Relaxed point defects in TiS2 (P-3m1)

Each is one defect in a periodic cell, named by the atoms that it adds and removes. Nearby atoms may have rearranged, and its site needn't be the most stable one. Unless it was free, the lattice is the bulk crystal's, which may come from another functional.

Br in place of one S atom (BrS71Ti36, charge +1), relaxed in r2SCAN+rVV10:
108
Lattice="10.2331 -5.9081 -5.7404 0 11.8161 -5.7404 10.2331 5.9081 5.7404" pbc="T T T"
S 10.232 -1.982 -7.165
S 8.522 1.002 -7.179
S 11.942 1.001 -7.179
S 6.821 3.945 -7.166
S 13.644 3.945 -7.166
S 10.233 3.95 -7.171
S 5.121 6.889 -7.166
S 15.343 6.889 -7.166
S 3.421 9.835 -7.18
S 6.83 9.842 -7.171
S 13.635 9.843 -7.171
S 17.044 9.835 -7.179
S 8.523 6.891 -7.147
S 11.943 6.89 -7.147
S 10.233 9.852 -7.148
Ti 10.233 0.009 -5.785
Ti 8.534 2.966 -5.768
Ti 11.932 2.966 -5.767
Ti 6.821 5.908 -5.753
Ti 13.644 5.908 -5.753
Ti 5.128 8.863 -5.766
Ti 15.337 8.863 -5.766
Ti 10.233 5.911 -5.743
Ti 8.529 8.86 -5.743
Ti 11.936 8.859 -5.743
S 8.51 -0.988 -4.394
S 11.955 -0.988 -4.394
S 10.233 1.962 -4.361
S 1.696 10.814 -4.393
S 5.11 10.833 -4.363
S 15.355 10.833 -4.363
S 18.77 10.815 -4.392
S 6.823 1.974 -4.349
S 13.642 1.974 -4.349
S 5.111 4.919 -4.35
S 8.526 4.917 -4.346
S 11.939 4.917 -4.345
S 15.355 4.919 -4.349
S 3.415 7.874 -4.35
S 6.817 7.878 -4.346
S 10.233 7.876 -4.338
S 13.648 7.878 -4.346
S 17.05 7.874 -4.35
S 8.524 10.833 -4.346
S 11.941 10.833 -4.346
Br 10.232 -3.941 -4.214
S 3.457 3.965 -1.471
S 17.007 3.966 -1.471
S 10.233 15.704 -1.473
S 1.696 0.99 -1.428
S 5.133 0.982 -1.439
S 8.533 0.983 -1.425
S 11.932 0.983 -1.425
S 15.332 0.982 -1.438
S 18.769 0.99 -1.427
S 6.835 3.942 -1.433
S 10.232 3.94 -1.429
S 13.63 3.942 -1.434
S 5.124 6.902 -1.434
S 8.529 6.895 -1.425
S 11.936 6.894 -1.425
S 15.341 6.901 -1.434
S 6.821 9.846 -1.43
S 10.232 9.843 -1.426
S 13.644 9.846 -1.43
S 8.524 12.788 -1.436
S 11.941 12.788 -1.436
Ti 1.832 3.025 -0.138
Ti 18.633 3.027 -0.138
Ti 10.233 17.573 -0.134
Ti 3.414 -0.002 -0.048
Ti 6.827 -0.012 -0.027
Ti 10.233 -0.002 -0.013
Ti 13.639 -0.012 -0.026
Ti 17.051 -0.001 -0.046
Ti 5.173 2.943 -0.019
Ti 15.292 2.943 -0.019
Ti 8.541 2.953 -0.023
Ti 11.925 2.954 -0.023
Ti 6.828 5.912 -0.011
Ti 10.233 5.913 -0.014
Ti 13.637 5.912 -0.011
Ti 3.427 5.96 -0.013
Ti 17.038 5.96 -0.014
Ti 5.122 8.869 -0.024
Ti 8.532 8.859 -0.014
Ti 11.933 8.859 -0.014
Ti 15.343 8.869 -0.024
Ti 6.816 11.803 -0.026
Ti 10.232 11.809 -0.014
Ti 13.649 11.803 -0.026
Ti 8.488 14.725 -0.018
Ti 11.977 14.725 -0.018
S 3.415 1.982 1.348
S 17.049 1.983 1.349
S 6.825 1.964 1.391
S 10.233 1.972 1.393
S 13.64 1.964 1.391
S 5.124 4.925 1.376
S 8.53 4.921 1.388
S 11.936 4.921 1.388
S 15.342 4.925 1.375
S 6.822 7.878 1.389
S 10.233 7.876 1.392
S 13.643 7.878 1.389
S 8.525 10.828 1.388
S 11.94 10.828 1.388
S 10.232 13.776 1.374

Br in place of one S atom (BrS35Ti18, atomic moments summing to 0.8 μB), loosely relaxed in HSE06:
54
Lattice="10.2331 0 0 5.1165 8.8621 0 0 0 11.4807" pbc="T T T"
Ti 5.122 2.945 0.02
Ti 6.845 5.919 0.015
Ti 13.635 5.916 0.015
S 3.432 1.998 1.366
S 6.832 1.992 1.363
S 5.137 4.918 1.385
S 8.537 4.907 1.361
S 11.907 4.94 1.39
S 6.818 7.859 1.372
S 10.221 7.887 1.367
S 13.621 7.899 1.393
Br 10.247 1.972 1.533
S 1.717 0.984 4.374
S 5.122 0.984 4.362
S 8.53 0.986 4.372
S 3.413 3.94 4.358
S 6.832 3.938 4.359
S 10.24 3.946 4.376
S 5.122 6.9 4.356
S 8.538 6.894 4.363
S 11.942 6.897 4.362
Ti 5.121 2.957 5.746
Ti 3.417 5.911 5.745
Ti 6.828 5.909 5.745
Ti 3.414 0.009 5.762
Ti 8.532 2.952 5.76
Ti 11.941 2.966 5.764
Ti 10.234 5.918 5.759
Ti 5.124 8.86 5.76
Ti 11.941 8.86 5.754
S 3.423 1.974 7.145
S 6.827 1.974 7.144
S 10.24 1.974 7.148
S 5.126 4.927 7.134
S 8.531 4.933 7.144
S 11.952 4.93 7.147
S 6.83 7.88 7.144
S 10.243 7.883 7.148
S 13.653 7.877 7.145
S 3.477 3.934 10.032
S 6.817 3.948 10.041
S 5.158 6.843 10.033
S 1.671 1.008 10.136
S 5.115 0.991 10.068
S 8.542 0.986 10.097
S 10.239 3.942 10.076
S 8.524 6.901 10.068
S 11.933 6.907 10.061
Ti 3.396 0.022 11.419
Ti 8.434 3.017 11.377
Ti 1.839 3.098 11.401
Ti 10.244 5.927 11.443
Ti 5.071 8.669 11.408
Ti 11.928 8.848 11.462
